Relaxed structures from a DFT study of these cases:
- isopropoxodimethylaluminium adsorbed on amorphous SiO2 with 4.1 OH per nm²
- the reaction O-H* + AlMe2(OiPr) → O-AlMe2* + iPrOH (AlMe2(OiPr) = isopropoxodimethylaluminium) on amorphous SiO2 with 4.1 OH per nm²
- the reaction O-H* + AlMe2(OiPr) → O-AlMe(OiPr)* + CH4 (AlMe2(OiPr) = isopropoxodimethylaluminium) on amorphous SiO2 with 4.1 OH per nm²
- the reaction AlMe2(OiPr) → AlC4H10O* + CH3* (AlMe2(OiPr) = isopropoxodimethylaluminium) on amorphous SiO2 with 4.1 OH per nm²

They can include metastable forms and reference structures, such as a clean host or a free molecule. Learned potentials proposed many of the starting structures, and made any amorphous part.

A slab (AlC5H25O61Si29), relaxed in r2SCAN+rVV10 with the first 34 atoms held:
121
Lattice="12.0481 0 0 -0.1842 12.0409 0 0 0 32.5" pbc="T T F"
H 6.495 8.504 6
H 1.397 2.37 6.221
H 5.891 4.253 6.189
H 11.44 11.547 6.236
O 0.269 11.59 6.618
O 0.771 2.226 6.933
O 8.161 3.645 7.092
H 10.634 4.226 7.212
Si 6.606 3.958 7.436
Si 6.571 8.685 7.449
Si 0.771 0.764 7.654
O 7.192 10.182 7.744
H 2.94 4.14 7.884
Si 9.444 3.98 8.027
O 5.941 2.668 8.148
O 7.549 7.546 8.092
O 5.076 8.57 8.086
O 2.237 0.405 8.21
O 6.488 5.182 8.481
O 9.145 0.083 8.704
O 11.695 0.874 8.784
O 9.067 5.368 8.81
O 3.884 10.753 8.875
O 9.703 2.679 8.951
Si 7.654 6.183 8.968
Si 7.948 10.878 9
Si 3.326 0.06 9.346
Si 10.2 1.178 9.301
Si 4.285 9.267 9.312
O 8.806 9.659 9.647
O 2.968 8.441 9.835
O 6.863 11.426 10.101
O 5.329 9.28 10.562
O 2.308 11.819 10.685
Si 3.021 4.301 9.33
O 3.029 5.897 9.464
O 4.471 1.162 9.657
Si 5.363 2.51 9.665
O 4.387 3.744 9.991
O 1.807 3.61 10.153
O 7.303 6.437 10.525
Si 2.851 7.023 10.577
O 6.536 2.598 10.793
O 10.352 1.101 10.902
Si 9.195 9.475 11.216
O 1.406 6.791 11.277
O 11.726 3.294 11.536
O 10.668 10.024 11.508
O 4.133 7.036 11.587
Si 1.294 3.331 11.666
O 9.001 7.958 11.715
Si 7.105 11.485 11.705
O 9.037 3.181 11.757
Si 10.454 2.377 11.908
Si 4.961 8.407 11.919
Si 7.615 2.421 11.99
Si 7.656 7.083 11.952
Si 2.005 0.296 12.137
O 7.976 0.847 12.056
O 8.159 10.34 12.104
O 1.946 1.931 12.205
O 0.324 11.812 12.376
O 6.404 7.974 12.518
O 1.685 4.59 12.645
O 5.862 11.316 12.724
Si 1.168 6.142 12.753
Si 11.401 10.617 12.823
O 3.981 9.268 12.864
O 7.955 5.988 13.099
O 2.767 11.641 13.257
O 10.719 1.863 13.404
O 11.71 6.168 13.357
O 0.197 9.358 13.379
O 7.11 2.76 13.486
O 1.95 7.213 13.711
H 4.718 3.348 13.941
O 10.32 11.281 13.865
Si 3.363 10.297 13.958
H 3.032 3.14 14.429
Si 1.148 8.49 14.372
Si 5.961 11.251 14.375
Si 10.311 0.746 14.498
H 7.99 10.299 14.467
Si 8.376 6.174 14.652
C 4.046 3.288 14.799
O 9.699 7.098 14.753
O 6.283 0.702 14.939
O 8.796 1.127 14.929
Si 7.359 1.896 14.865
Si 11.237 6.583 14.887
O 2.266 9.532 14.873
O 7.11 10.199 14.851
O 4.563 10.706 14.941
H 3.882 5.412 15
H 6.941 7.889 15.197
H 4.313 2.414 15.4
O 8.715 4.818 15.412
O 7.135 6.967 15.44
O 0.134 7.799 15.429
C 4.11 4.547 15.639
H 8.092 4.093 15.72
O 11.308 0.77 15.766
O 11.376 5.336 15.896
H 10.543 4.852 16.001
H 4.019 7.679 16.03
O 7.181 2.917 16.094
H 6.354 3.568 16.138
O 5.445 4.721 16.158
H 11.289 1.514 16.37
H 2.09 4.411 16.393
C 3.108 4.496 16.78
Al 5.992 6.25 16.897
C 4.669 7.69 16.911
H 5.143 8.678 16.936
H 3.312 3.633 17.417
H 3.156 5.399 17.391
H 4.009 7.655 17.782
H 7.842 4.982 18.177
C 7.26 5.895 18.335
H 7.974 6.712 18.477
H 6.741 5.767 19.29

A slab (AlC5H25O61Si29), relaxed in r2SCAN+rVV10 with the first 34 atoms held:
121
Lattice="12.0481 0 0 -0.1842 12.0409 0 0 0 32.5" pbc="T T F"
H 6.495 8.504 6
H 1.397 2.37 6.221
H 5.891 4.253 6.189
H 11.44 11.547 6.236
O 0.269 11.59 6.618
O 0.771 2.226 6.933
O 8.161 3.645 7.092
H 10.634 4.226 7.212
Si 6.606 3.958 7.436
Si 6.571 8.685 7.449
Si 0.771 0.764 7.654
O 7.192 10.182 7.744
H 2.94 4.14 7.884
Si 9.444 3.98 8.027
O 5.941 2.668 8.148
O 7.549 7.546 8.092
O 5.076 8.57 8.086
O 2.237 0.405 8.21
O 6.488 5.182 8.481
O 9.145 0.083 8.704
O 11.695 0.874 8.784
O 9.067 5.368 8.81
O 3.884 10.753 8.875
O 9.703 2.679 8.951
Si 7.654 6.183 8.968
Si 7.948 10.878 9
Si 3.326 0.06 9.346
Si 10.2 1.178 9.301
Si 4.285 9.267 9.312
O 8.806 9.659 9.647
O 2.968 8.441 9.835
O 6.863 11.426 10.101
O 5.329 9.28 10.562
O 2.308 11.819 10.685
Si 2.938 4.278 9.353
O 2.985 5.875 9.501
Si 5.33 2.522 9.637
O 4.483 1.148 9.656
O 4.306 3.704 9.998
O 1.709 3.595 10.195
O 7.369 6.426 10.545
Si 2.873 7.027 10.601
O 6.578 2.687 10.654
O 10.291 1.052 10.903
Si 9.289 9.523 11.206
O 1.468 6.771 11.368
O 10.816 9.931 11.456
O 4.172 7.056 11.587
Si 1.282 3.245 11.736
O 9.038 8.021 11.725
Si 7.168 11.552 11.687
O 11.715 3.088 11.801
O 9.038 3.189 11.843
Si 7.54 2.541 11.931
Si 5.017 8.416 11.921
Si 10.364 2.226 12.014
Si 7.717 7.117 11.959
O 7.869 0.972 12.083
O 8.336 10.512 12.078
Si 2.034 0.251 12.161
O 2.02 1.884 12.234
O 0.357 11.768 12.432
O 6.474 8.033 12.474
O 1.698 4.51 12.69
O 5.937 11.324 12.709
Si 1.258 6.069 12.818
Si 11.647 10.375 12.787
O 4.111 9.281 12.923
O 0.748 9.219 12.996
O 8.005 6.104 13.183
O 6.776 3.028 13.27
O 2.844 11.626 13.262
O 11.78 6.146 13.401
O 10.339 1.511 13.471
O 2.107 7.033 13.83
Si 3.519 10.342 13.99
O 10.718 10.54 14.073
Si 1.412 8.455 14.265
H 8.141 10.45 14.345
Si 6.111 11.412 14.339
Si 8.257 6.566 14.737
O 6.593 0.875 14.826
Si 6.99 2.434 14.768
Si 11.28 6.769 14.824
O 9.751 7.226 14.759
O 7.301 10.407 14.827
O 2.486 9.476 14.905
O 4.714 10.882 14.943
Si 10.075 1.971 14.989
O 8.59 2.627 15.117
H 7.169 8.531 15.104
O 7.178 7.589 15.331
O 0.193 8.016 15.257
H 8.584 4.447 15.444
H 1.297 0.17 15.503
O 11.242 2.942 15.466
H 11.256 3.91 15.592
O 8.158 5.273 15.715
Al 10.905 10.952 15.777
O 6.12 3.212 15.869
O 11.446 5.555 15.924
O 10.069 0.619 15.968
H 6.393 4.123 16.038
C 0.61 11.659 16.305
H 9.043 9.286 16.562
H 1.31 10.895 16.651
H 11.233 5.772 16.836
C 9.983 9.675 16.959
H 0.681 0.332 17.129
H 10.653 8.817 17.07
H 7.869 11.465 17.111
H 7.584 1.13 17.288
C 9.709 0.763 17.436
C 8.271 0.355 17.629
H 9.396 2.912 17.597
H 10.368 0.036 17.907
H 11.074 2.387 17.892
C 10.026 2.124 18.014
H 9.777 10.023 17.974
H 8.096 0.203 18.696
H 9.804 2.064 19.081

A slab (AlC5H25O61Si29), relaxed in r2SCAN+rVV10 with the first 34 atoms held:
121
Lattice="12.0481 0 0 -0.1842 12.0409 0 0 0 32.5" pbc="T T F"
H 6.495 8.504 6
H 1.397 2.37 6.221
H 5.891 4.253 6.189
H 11.44 11.547 6.236
O 0.269 11.59 6.618
O 0.771 2.226 6.933
O 8.161 3.645 7.092
H 10.634 4.226 7.212
Si 6.606 3.958 7.436
Si 6.571 8.685 7.449
Si 0.771 0.764 7.654
O 7.192 10.182 7.744
H 2.94 4.14 7.884
Si 9.444 3.98 8.027
O 5.941 2.668 8.148
O 7.549 7.546 8.092
O 5.076 8.57 8.086
O 2.237 0.405 8.21
O 6.488 5.182 8.481
O 9.145 0.083 8.704
O 11.695 0.874 8.784
O 9.067 5.368 8.81
O 3.884 10.753 8.875
O 9.703 2.679 8.951
Si 7.654 6.183 8.968
Si 7.948 10.878 9
Si 3.326 0.06 9.346
Si 10.2 1.178 9.301
Si 4.285 9.267 9.312
O 8.806 9.659 9.647
O 2.968 8.441 9.835
O 6.863 11.426 10.101
O 5.329 9.28 10.562
O 2.308 11.819 10.685
Si 3.018 4.297 9.331
O 3.017 5.893 9.462
O 4.47 1.163 9.657
Si 5.364 2.511 9.667
O 4.387 3.746 9.99
O 1.807 3.601 10.153
O 7.308 6.431 10.529
Si 2.848 7.022 10.574
O 6.53 2.596 10.805
O 10.345 1.092 10.902
Si 9.201 9.47 11.213
O 1.405 6.793 11.278
O 11.717 3.279 11.523
O 10.677 10.013 11.498
O 4.137 7.036 11.571
Si 1.283 3.321 11.662
O 9.006 7.953 11.712
Si 7.107 11.475 11.707
O 9.031 3.171 11.775
Si 10.449 2.363 11.911
Si 4.963 8.404 11.915
Si 7.609 2.407 12.002
Si 7.659 7.082 11.956
Si 2.01 0.294 12.139
O 7.979 0.837 12.053
O 8.166 10.334 12.104
O 1.946 1.929 12.211
O 0.331 11.804 12.372
O 6.406 7.974 12.514
O 1.652 4.585 12.641
O 5.872 11.305 12.735
Si 1.155 6.142 12.751
Si 11.417 10.599 12.812
O 3.982 9.26 12.862
O 7.957 6.001 13.117
O 2.776 11.638 13.257
O 10.731 1.843 13.401
H 3.847 4.935 13.377
O 11.698 6.185 13.353
O 0.222 9.342 13.356
O 7.107 2.723 13.507
H 5.55 4.556 13.647
O 1.953 7.196 13.715
O 10.341 11.253 13.862
Si 3.37 10.292 13.957
C 4.687 5.088 14.051
H 4.911 6.155 14.072
Si 1.16 8.482 14.368
Si 5.973 11.229 14.386
Si 10.337 0.719 14.493
H 7.997 10.268 14.479
Si 8.384 6.182 14.67
O 9.703 7.111 14.768
O 8.819 1.081 14.922
Si 7.39 1.862 14.885
H 4.536 2.485 14.88
H 2.889 3.107 14.925
Si 11.24 6.594 14.89
O 2.275 9.525 14.873
O 7.114 10.163 14.855
O 4.57 10.691 14.944
O 6.308 0.672 14.968
H 6.965 7.895 15.251
C 3.859 3.146 15.425
C 4.368 4.575 15.441
O 8.735 4.819 15.411
O 0.139 7.809 15.428
O 7.157 6.97 15.486
H 8.131 4.075 15.715
O 11.34 0.747 15.756
H 3.596 5.212 15.893
O 11.391 5.345 15.896
H 10.563 4.851 15.996
H 4.164 7.693 15.968
O 7.252 2.884 16.114
H 6.431 3.556 16.198
H 11.338 1.5 16.347
O 5.544 4.674 16.271
H 3.743 2.763 16.44
Al 6.045 6.236 16.969
C 4.636 7.589 16.951
H 5.01 8.582 17.223
H 3.828 7.365 17.655
H 7.981 5.087 18.219
C 7.33 5.946 18.404
H 7.979 6.812 18.563
H 6.828 5.754 19.357

A slab (AlC5H25O61Si29), relaxed in r2SCAN+rVV10 with the first 34 atoms held:
121
Lattice="12.0481 0 0 -0.1842 12.0409 0 0 0 32.5" pbc="T T F"
H 6.495 8.504 6
H 1.397 2.37 6.221
H 5.891 4.253 6.189
H 11.44 11.547 6.236
O 0.269 11.59 6.618
O 0.771 2.226 6.933
O 8.161 3.645 7.092
H 10.634 4.226 7.212
Si 6.606 3.958 7.436
Si 6.571 8.685 7.449
Si 0.771 0.764 7.654
O 7.192 10.182 7.744
H 2.94 4.14 7.884
Si 9.444 3.98 8.027
O 5.941 2.668 8.148
O 7.549 7.546 8.092
O 5.076 8.57 8.086
O 2.237 0.405 8.21
O 6.488 5.182 8.481
O 9.145 0.083 8.704
O 11.695 0.874 8.784
O 9.067 5.368 8.81
O 3.884 10.753 8.875
O 9.703 2.679 8.951
Si 7.654 6.183 8.968
Si 7.948 10.878 9
Si 3.326 0.06 9.346
Si 10.2 1.178 9.301
Si 4.285 9.267 9.312
O 8.806 9.659 9.647
O 2.968 8.441 9.835
O 6.863 11.426 10.101
O 5.329 9.28 10.562
O 2.308 11.819 10.685
Si 2.951 4.291 9.347
O 3.005 5.886 9.499
Si 5.328 2.522 9.636
O 4.475 1.152 9.656
O 4.313 3.711 9.996
O 1.722 3.607 10.181
O 7.371 6.438 10.543
Si 2.885 7.029 10.609
O 6.563 2.675 10.663
O 10.299 1.093 10.911
Si 9.319 9.502 11.174
O 10.888 9.824 11.332
O 1.492 6.747 11.386
O 4.181 7.068 11.598
O 11.688 3.183 11.722
Si 1.259 3.271 11.708
O 9.041 8.025 11.737
Si 7.218 11.537 11.7
O 8.997 3.222 11.822
Si 7.52 2.536 11.943
Si 5.021 8.431 11.93
Si 10.352 2.308 11.989
Si 7.718 7.117 11.963
O 8.458 10.563 12.039
Si 2.011 0.253 12.146
O 7.877 0.974 12.087
O 1.93 1.878 12.224
O 0.349 11.703 12.407
O 6.48 8.041 12.478
Si 11.734 10.245 12.648
O 1.712 4.49 12.701
Si 1.281 6.054 12.844
O 6.034 11.242 12.762
O 0.855 9.142 12.904
O 4.105 9.302 12.925
O 8.02 6.095 13.172
O 6.748 2.993 13.285
O 2.82 11.659 13.259
O 11.816 6.147 13.431
O 10.412 1.677 13.477
O 2.154 7.007 13.858
Si 3.512 10.376 13.98
H 9.99 11.21 14.036
C 10.665 10.367 14.16
Si 1.452 8.432 14.252
H 10.115 9.45 14.369
Si 6.146 11.376 14.4
Si 8.281 6.546 14.731
Si 6.984 2.418 14.793
O 9.796 7.151 14.781
O 6.643 0.845 14.869
Si 11.344 6.729 14.902
O 2.454 9.528 14.894
O 7.28 10.352 14.899
H 11.423 10.537 14.944
O 4.677 10.943 14.934
Si 10.05 1.988 15.027
H 7.216 8.545 14.971
O 8.576 2.654 15.122
O 0.199 8.063 15.218
O 7.228 7.622 15.281
H 8.559 4.448 15.536
O 11.057 3.159 15.588
O 8.097 5.278 15.721
H 11.954 2.87 15.781
H 7.784 10.426 15.765
O 10.183 0.692 15.916
O 6.082 3.192 15.869
H 6.348 4.106 16.039
H 11.266 4.81 16.022
O 11.623 5.711 16.109
Al 10.287 11.202 16.595
O 8.827 10.366 16.94
H 0.714 11.468 17.141
H 8.772 7.669 17.388
H 0.214 9.804 17.414
H 6.603 8.958 17.46
C -0.101 10.845 17.517
H 10.261 8.388 18.031
C 9.183 8.3 18.176
C 8.512 9.659 18.161
H 6.548 10.554 18.242
C 7.004 9.563 18.276
H 11.856 11.05 18.588
H 8.895 10.26 18.998
H 9.011 7.805 19.134
H 6.726 9.089 19.218

A slab (AlC5H25O61Si29), relaxed in r2SCAN+rVV10 with the first 34 atoms held:
121
Lattice="12.0481 0 0 -0.1842 12.0409 0 0 0 32.5" pbc="T T F"
H 6.495 8.504 6
H 1.397 2.37 6.221
H 5.891 4.253 6.189
H 11.44 11.547 6.236
O 0.269 11.59 6.618
O 0.771 2.226 6.933
O 8.161 3.645 7.092
H 10.634 4.226 7.212
Si 6.606 3.958 7.436
Si 6.571 8.685 7.449
Si 0.771 0.764 7.654
O 7.192 10.182 7.744
H 2.94 4.14 7.884
Si 9.444 3.98 8.027
O 5.941 2.668 8.148
O 7.549 7.546 8.092
O 5.076 8.57 8.086
O 2.237 0.405 8.21
O 6.488 5.182 8.481
O 9.145 0.083 8.704
O 11.695 0.874 8.784
O 9.067 5.368 8.81
O 3.884 10.753 8.875
O 9.703 2.679 8.951
Si 7.654 6.183 8.968
Si 7.948 10.878 9
Si 3.326 0.06 9.346
Si 10.2 1.178 9.301
Si 4.285 9.267 9.312
O 8.806 9.659 9.647
O 2.968 8.441 9.835
O 6.863 11.426 10.101
O 5.329 9.28 10.562
O 2.308 11.819 10.685
Si 2.935 4.276 9.354
O 2.981 5.873 9.5
Si 5.329 2.522 9.636
O 4.483 1.148 9.656
O 4.304 3.704 9.999
O 1.708 3.593 10.196
O 7.374 6.428 10.546
O 6.579 2.689 10.649
Si 2.875 7.026 10.599
O 10.289 1.053 10.903
Si 9.29 9.524 11.206
O 1.471 6.776 11.369
O 10.819 9.929 11.455
O 4.176 7.052 11.583
Si 1.281 3.243 11.737
O 9.039 8.025 11.732
Si 7.169 11.552 11.687
O 11.714 3.085 11.804
O 9.035 3.191 11.839
Si 7.537 2.544 11.928
Si 5.018 8.413 11.919
Si 10.36 2.227 12.014
Si 7.719 7.117 11.963
O 7.861 0.975 12.084
O 8.341 10.518 12.077
Si 2.036 0.248 12.163
O 2.018 1.882 12.237
O 0.36 11.762 12.438
O 6.474 8.033 12.474
O 1.7 4.51 12.689
O 5.939 11.315 12.708
Si 1.261 6.07 12.816
Si 11.642 10.373 12.791
O 4.106 9.276 12.918
O 0.736 9.212 13.011
O 8.005 6.105 13.187
O 6.767 3.036 13.261
O 2.848 11.624 13.263
O 11.79 6.157 13.407
O 10.323 1.512 13.471
O 2.115 7.029 13.834
Si 3.523 10.338 13.988
O 10.706 10.543 14.071
Si 1.416 8.451 14.27
Si 6.112 11.415 14.337
H 8.161 10.49 14.359
O 6.569 0.884 14.816
Si 6.965 2.443 14.761
Si 8.248 6.545 14.751
O 9.773 7.115 14.806
O 7.319 10.436 14.836
Si 11.316 6.737 14.863
O 2.491 9.473 14.906
O 4.721 10.871 14.941
Si 10.052 1.997 14.98
O 8.564 2.636 15.124
H 7.238 8.563 15.117
O 7.209 7.617 15.325
O 0.216 7.999 15.284
O 11.212 3.006 15.394
H 1.282 0.222 15.497
H 8.525 4.437 15.496
H 11.193 3.941 15.672
O 8.061 5.256 15.717
Al 10.899 10.977 15.77
O 6.081 3.221 15.851
O 10.068 0.65 15.966
H 6.363 4.132 16.017
O 11.502 5.577 16.017
C 0.611 11.676 16.284
H 0.222 5.666 16.586
H 1.32 10.907 16.594
H 10.111 8.724 16.674
C 9.944 9.757 16.98
H 8.859 9.884 17.017
H 0.684 0.314 17.138
H 7.697 11.761 17.071
H 7.651 1.462 17.345
C 9.713 0.8 17.433
C 8.232 0.585 17.629
H 9.663 2.964 17.655
H 11.275 2.24 17.87
H 10.077 12.017 17.886
C 10.208 2.096 18.031
H 10.31 9.829 18.01
H 8.053 0.399 18.69
H 10.023 2.039 19.105

A slab (H12O60Si29), relaxed in r2SCAN+rVV10 with the first 34 atoms held:
101
Lattice="12.0481 0 0 -0.1842 12.0409 0 0 0 32.5" pbc="T T F"
H 6.495 8.504 6
H 1.397 2.37 6.221
H 5.891 4.253 6.189
H 11.44 11.547 6.236
O 0.269 11.59 6.618
O 0.771 2.226 6.933
O 8.161 3.645 7.092
H 10.634 4.226 7.212
Si 6.606 3.958 7.436
Si 6.571 8.685 7.449
Si 0.771 0.764 7.654
O 7.192 10.182 7.744
H 2.94 4.14 7.884
Si 9.444 3.98 8.027
O 5.941 2.668 8.148
O 7.549 7.546 8.092
O 5.076 8.57 8.086
O 2.237 0.405 8.21
O 6.488 5.182 8.481
O 9.145 0.083 8.704
O 11.695 0.874 8.784
O 9.067 5.368 8.81
O 3.884 10.753 8.875
O 9.703 2.679 8.951
Si 7.654 6.183 8.968
Si 7.948 10.878 9
Si 3.326 0.06 9.346
Si 10.2 1.178 9.301
Si 4.285 9.267 9.312
O 8.806 9.659 9.647
O 2.968 8.441 9.835
O 6.863 11.426 10.101
O 5.329 9.28 10.562
O 2.308 11.819 10.685
Si 3.018 4.297 9.33
O 3.016 5.892 9.456
O 4.472 1.164 9.661
Si 5.364 2.515 9.668
O 4.389 3.75 9.988
O 1.814 3.587 10.153
O 7.312 6.424 10.53
Si 2.849 7.019 10.572
O 6.526 2.613 10.813
O 10.339 1.092 10.903
Si 9.196 9.466 11.215
O 1.406 6.78 11.272
O 11.732 3.273 11.532
O 10.677 9.996 11.504
O 4.135 7.027 11.574
Si 1.3 3.313 11.668
O 8.996 7.955 11.713
Si 7.104 11.484 11.702
O 9.04 3.179 11.764
Si 10.455 2.368 11.906
Si 4.961 8.398 11.911
Si 7.614 2.435 12.003
Si 7.652 7.075 11.964
Si 2.004 0.28 12.141
O 7.95 0.856 12.071
O 8.175 10.356 12.105
O 1.947 1.914 12.218
O 0.324 11.789 12.368
O 6.407 7.994 12.496
O 1.691 4.573 12.64
Si 1.168 6.122 12.745
O 5.855 11.305 12.715
Si 11.421 10.577 12.816
O 3.972 9.255 12.854
O 7.932 6.016 13.14
O 11.706 6.153 13.335
O 2.754 11.614 13.267
O 10.719 1.841 13.398
O 0.226 9.328 13.372
O 7.147 2.771 13.526
O 1.96 7.179 13.706
O 10.348 11.235 13.869
Si 3.355 10.266 13.959
Si 1.156 8.445 14.375
H 7.975 10.282 14.372
Si 5.95 11.237 14.36
Si 10.338 0.703 14.477
Si 8.261 6.367 14.711
O 9.693 7.143 14.73
Si 7.393 1.83 14.838
O 7.132 10.231 14.84
O 6.258 0.696 14.935
O 8.803 1.035 14.888
Si 11.196 6.565 14.854
O 2.276 9.487 14.887
O 4.562 10.681 14.938
H 6.997 8.186 15.186
O 7.105 7.249 15.398
O 0.136 7.746 15.419
O 8.524 5.011 15.547
O 11.322 0.768 15.755
H 7.839 4.383 15.831
O 11.263 5.288 15.839
H 10.382 4.912 15.996
O 7.219 2.806 16.134
H 11.445 1.609 16.2
H 6.618 2.517 16.822

A slab (AlC2H17O60Si29), relaxed in r2SCAN+rVV10 with the first 34 atoms held:
109
Lattice="12.0481 0 0 -0.1842 12.0409 0 0 0 32.5" pbc="T T F"
H 6.495 8.504 6
H 1.397 2.37 6.221
H 5.891 4.253 6.189
H 11.44 11.547 6.236
O 0.269 11.591 6.618
O 0.771 2.226 6.933
O 8.161 3.645 7.092
H 10.633 4.226 7.212
Si 6.606 3.958 7.436
Si 6.571 8.685 7.449
Si 0.771 0.764 7.654
O 7.192 10.182 7.744
H 2.94 4.14 7.884
Si 9.444 3.98 8.027
O 5.941 2.668 8.148
O 7.549 7.546 8.092
O 5.076 8.57 8.086
O 2.237 0.405 8.21
O 6.488 5.182 8.481
O 9.145 0.083 8.704
O 11.695 0.874 8.784
O 9.067 5.368 8.81
O 3.884 10.753 8.875
O 9.703 2.679 8.951
Si 7.654 6.183 8.968
Si 7.948 10.878 9.001
Si 3.326 0.06 9.347
Si 10.2 1.178 9.301
Si 4.285 9.267 9.312
O 8.806 9.659 9.647
O 2.968 8.441 9.835
O 6.863 11.426 10.101
O 5.329 9.28 10.562
O 2.308 11.819 10.685
Si 3.001 4.287 9.332
O 2.979 5.883 9.466
O 4.475 1.167 9.665
Si 5.368 2.522 9.682
O 4.38 3.753 9.984
O 1.801 3.559 10.15
O 7.31 6.446 10.523
Si 2.845 7.019 10.576
O 10.316 1.073 10.903
O 6.5 2.652 10.871
Si 9.226 9.493 11.204
O 1.411 6.791 11.3
O 10.726 9.981 11.459
O 11.728 3.225 11.568
O 4.149 7.016 11.558
Si 1.298 3.281 11.671
O 9.011 7.984 11.71
Si 7.1 11.469 11.709
O 9.036 3.164 11.786
Si 10.439 2.329 11.928
Si 7.653 7.131 11.931
Si 4.949 8.401 11.907
Si 2.022 0.266 12.15
O 7.884 0.862 12.089
Si 7.599 2.44 12.061
O 8.231 10.398 12.094
O 1.965 1.898 12.23
O 0.344 11.771 12.366
O 6.405 8.02 12.486
O 1.694 4.55 12.628
O 5.862 11.213 12.717
Si 1.169 6.091 12.751
O 3.926 9.224 12.84
Si 11.475 10.524 12.784
O 7.956 6.073 13.105
O 11.692 6.106 13.325
O 0.283 9.258 13.296
O 2.763 11.594 13.277
O 10.675 1.772 13.415
O 7.257 2.774 13.638
O 1.952 7.11 13.756
O 10.424 11.13 13.876
Si 3.342 10.234 13.965
Si 1.152 8.404 14.373
Si 5.94 11.213 14.369
Si 10.344 0.591 14.469
H 7.638 4.284 14.647
Si 8.175 6.425 14.679
O 8.772 0.751 14.808
H 8.029 10.55 14.762
O 6.225 0.689 14.873
Si 7.46 1.723 14.946
Si 11.251 6.451 14.871
O 9.697 6.88 14.932
O 2.257 9.457 14.894
O 7.129 10.23 14.9
O 4.563 10.617 14.933
H 7.152 8.4 15.207
O 7.883 4.937 15.341
O 7.146 7.437 15.349
O 0.078 7.74 15.393
O 11.536 5.116 15.731
O 11.304 0.709 15.76
H 11.407 1.562 16.187
O 7.492 2.554 16.271
H 11.148 5.035 16.611
Al 7.624 4.106 17.071
H 5.177 4.865 17.067
H 10.124 3.712 17.607
C 5.975 4.815 17.816
H 9.681 5.409 17.944
C 9.339 4.368 18.001
H 6.101 5.827 18.215
H 5.599 4.197 18.639
H 9.271 4.146 19.069

A slab (H12O60Si29), relaxed in r2SCAN+rVV10 with the first 34 atoms held:
101
Lattice="12.0481 0 0 -0.1842 12.0409 0 0 0 32.5" pbc="T T F"
H 6.495 8.504 6
H 1.397 2.37 6.221
H 5.891 4.253 6.189
H 11.44 11.547 6.236
O 0.269 11.59 6.618
O 0.771 2.226 6.933
O 8.161 3.645 7.092
H 10.634 4.226 7.212
Si 6.606 3.958 7.436
Si 6.571 8.685 7.449
Si 0.771 0.764 7.654
O 7.192 10.182 7.744
H 2.94 4.14 7.884
Si 9.444 3.98 8.027
O 5.941 2.668 8.148
O 7.549 7.546 8.092
O 5.076 8.57 8.086
O 2.237 0.405 8.21
O 6.488 5.182 8.481
O 9.145 0.083 8.704
O 11.695 0.874 8.784
O 9.067 5.368 8.81
O 3.884 10.753 8.875
O 9.703 2.679 8.951
Si 7.654 6.183 8.968
Si 7.948 10.878 9
Si 3.326 0.06 9.346
Si 10.2 1.178 9.301
Si 4.285 9.267 9.312
O 8.806 9.659 9.647
O 2.968 8.441 9.835
O 6.863 11.426 10.101
O 5.329 9.28 10.562
O 2.308 11.819 10.685
Si 3.014 4.296 9.33
O 3.006 5.892 9.467
O 4.47 1.166 9.661
Si 5.364 2.517 9.668
O 4.386 3.752 9.986
O 1.812 3.584 10.154
O 7.328 6.398 10.545
Si 2.843 7.022 10.578
O 6.531 2.633 10.803
O 10.362 1.095 10.9
Si 9.194 9.471 11.217
O 1.403 6.788 11.288
O 11.737 3.281 11.549
O 10.688 9.972 11.497
O 4.126 7.037 11.584
O 9.058 3.195 11.744
Si 1.304 3.311 11.671
O 8.995 7.956 11.713
Si 7.115 11.501 11.705
Si 10.461 2.367 11.904
Si 4.956 8.407 11.912
O 7.986 0.873 12.007
Si 7.63 2.444 11.982
Si 7.65 7.083 11.967
Si 2.006 0.279 12.14
O 8.177 10.364 12.101
O 1.945 1.912 12.222
O 0.331 11.773 12.355
O 6.404 8.001 12.478
O 1.7 4.571 12.643
O 5.874 11.38 12.74
Si 1.179 6.117 12.756
Si 11.448 10.546 12.801
O 3.989 9.275 12.863
O 7.919 6.093 13.223
O 0.267 9.299 13.348
O 2.753 11.621 13.27
O 10.71 1.827 13.398
O 11.715 6.143 13.356
O 7.183 2.773 13.503
O 1.98 7.16 13.724
O 10.392 11.189 13.871
Si 3.371 10.286 13.966
Si 10.336 0.66 14.45
Si 1.187 8.439 14.377
Si 5.939 11.358 14.391
Si 8.197 6.652 14.735
O 9.712 7.23 14.74
H 8.038 10.656 14.714
O 8.764 0.869 14.77
Si 7.46 1.861 14.844
Si 11.19 6.592 14.85
O 2.3 9.487 14.892
O 7.135 10.369 14.896
O 4.568 10.733 14.939
O 6.238 0.81 14.972
H 7.114 8.65 15.101
O 7.139 7.697 15.315
O 0.156 7.747 15.422
O 11.281 0.755 15.755
O 11.176 5.296 15.821
O 8.117 5.4 15.811
H 7.738 3.754 15.926
O 7.56 2.815 16.122
H 11.41 1.605 16.178
H 10.321 5.078 16.206
H 7.614 5.673 16.587
